Relaxed structures: I4/mmm Ba3In2O6(001) on Pm-3m BaZrO3(100)

1 cell of Ba3In2O6(001) on 1 of BaZrO3(100), with [100] along [010]; the film is strained by +0.1% and +0.1% in the plane and +0.1% along its normal. The learned potential PET-MAD placed the film on the substrate, for up to three pairs of terminations. DFT then relaxed up to 6 Å on each side of the interface, with the rest of the substrate held and the rest of the film rigid, and the same atoms of each slab alone.

The interface (14 Ba, 6 In, 33 O and 5 Zr atoms), relaxed in r2SCAN+rVV10:
58
Lattice="4.1947 0 0 0 4.1947 0 0 0 64" pbc="T T F"
O 2.089 2.092 6.535
Ba 0.007 0.002 6.686
Zr 2.098 2.097 8.577
O 4.193 2.091 8.603
O 2.095 4.192 8.603
O 2.097 2.096 10.727
Ba 0 4.194 10.75
O 2.097 0 12.817
O 0 2.097 12.817
Zr 2.097 2.097 12.817
Ba 0 0 14.915
O 2.097 2.097 14.915
O 2.097 0 17.012
O 0 2.097 17.012
Zr 2.097 2.097 17.012
Ba 0 0 19.109
O 2.097 2.097 19.109
O 2.099 0 21.205
O 0.001 2.096 21.204
Zr 2.096 2.098 21.204
Ba 4.193 0.004 23.307
O 2.099 2.097 23.302
O 2.099 0.001 25.403
O 0.001 2.097 25.402
Zr 2.098 2.1 25.395
Ba 0 0.005 27.544
O 2.097 2.098 27.469
In 2.098 2.101 29.533
O 2.098 0.004 29.852
O 0 2.101 29.851
Ba 0 0.004 31.643
O 2.097 0.005 33.45
O 0 2.102 33.45
In 2.097 2.102 33.845
Ba 0 0.005 35.59
O 2.097 2.102 35.928
O 0 0.005 38.138
Ba 2.097 2.102 38.476
In 0 0.005 40.221
O 2.097 0.005 40.615
O 0 2.102 40.615
Ba 2.097 2.102 42.423
O 2.097 0.005 44.23
O 0 2.102 44.23
In 0 0.005 44.624
Ba 2.097 2.102 46.37
O 0 0.005 46.708
O 2.097 2.102 48.917
Ba 0 0.005 49.255
In 2.097 2.102 51
O 2.097 0.005 51.395
O 0 2.102 51.395
Ba 4.194 0.004 53.208
O 2.095 0.005 55.017
O 0 2.101 55.016
In 2.098 2.104 55.416
Ba 0.002 0.002 57.153
O 2.092 2.107 57.474

The strained slab of I4/mmm Ba3In2O6(001) alone (9 Ba, 6 In and 18 O atoms), relaxed in r2SCAN+rVV10:
33
Lattice="4.1947 0 0 0 4.1947 0 0 0 43.2" pbc="T T F"
O 2.107 2.23 6.565
Ba 4.186 4.119 6.885
In 2.095 2.093 8.615
O 2.096 0.006 9.018
O 4.193 2.105 9.004
Ba 4.193 0.006 10.822
O 2.097 0.007 12.626
O 0 2.105 12.626
In 2.097 2.105 13.021
Ba 0 0.007 14.766
O 2.097 2.105 15.104
O 0 0.008 17.313
Ba 2.097 2.105 17.651
In 0 0.007 19.397
O 2.097 0.007 19.791
O 0 2.105 19.791
Ba 2.097 2.105 21.598
O 2.097 0.007 23.406
O 0 2.105 23.406
In 0 0.008 23.8
Ba 2.097 2.105 25.545
O 0 0.007 25.883
O 2.097 2.105 28.093
Ba 0 0.007 28.431
In 2.097 2.105 30.176
O 2.097 0.007 30.57
O 0 2.105 30.57
Ba 4.194 0.007 32.383
O 2.095 0.008 34.193
O 4.194 2.104 34.192
In 2.098 2.106 34.592
Ba 0.002 0.005 36.329
O 2.092 2.11 36.65

The interface (14 Ba, 6 In, 33 O and 5 Zr atoms), relaxed in r2SCAN+rVV10:
58
Lattice="4.1947 0 0 0 4.1947 0 0 0 64.8" pbc="T T F"
O 0.002 2.095 6.782
Zr 2.095 2.093 6.81
O 2.101 4.192 6.783
Ba 4.193 4.192 8.717
O 2.1 2.096 8.792
O 0.001 2.095 10.903
Zr 2.095 2.096 10.912
O 2.1 4.194 10.904
Ba 0 0 12.987
O 2.097 2.097 12.987
O 2.097 0 15.085
O 0 2.097 15.085
Zr 2.097 2.097 15.085
Ba 0 0 17.182
O 2.097 2.097 17.182
O 2.097 0 19.279
O 0 2.097 19.279
Zr 2.097 2.097 19.279
Ba 0 0.002 21.35
O 2.098 2.096 21.373
O 2.099 0 23.46
O 0.002 2.097 23.459
Zr 2.099 2.098 23.496
Ba 0.001 0.002 25.396
O 2.1 2.097 25.591
O 0.005 0.002 27.943
Ba 2.101 2.098 28.235
In 0.005 0.001 30.014
O 2.102 0.001 30.389
O 0.005 2.098 30.39
Ba 2.103 2.098 32.192
O 2.104 0.001 33.996
O 0.006 2.098 33.996
In 0.006 0.001 34.391
Ba 2.104 2.098 36.136
O 0.006 0.001 36.474
O 2.104 2.098 38.684
Ba 0.006 0.001 39.022
In 2.104 2.098 40.767
O 2.104 0.001 41.162
O 0.006 2.098 41.162
Ba 0.006 0.001 42.969
O 2.104 0.001 44.776
O 0.006 2.098 44.776
In 2.104 2.098 45.17
Ba 0.006 0.001 46.916
O 2.104 2.098 47.254
O 0.006 0.001 49.463
Ba 2.104 2.098 49.801
In 0.006 0.001 51.547
O 2.104 0.001 51.941
O 0.006 2.098 51.941
Ba 2.103 2.097 53.754
O 0.004 2.099 55.563
O 2.103 4.194 55.562
In 0.007 0.002 55.962
Ba 2.106 2.095 57.699
O 0.001 0.006 58.02
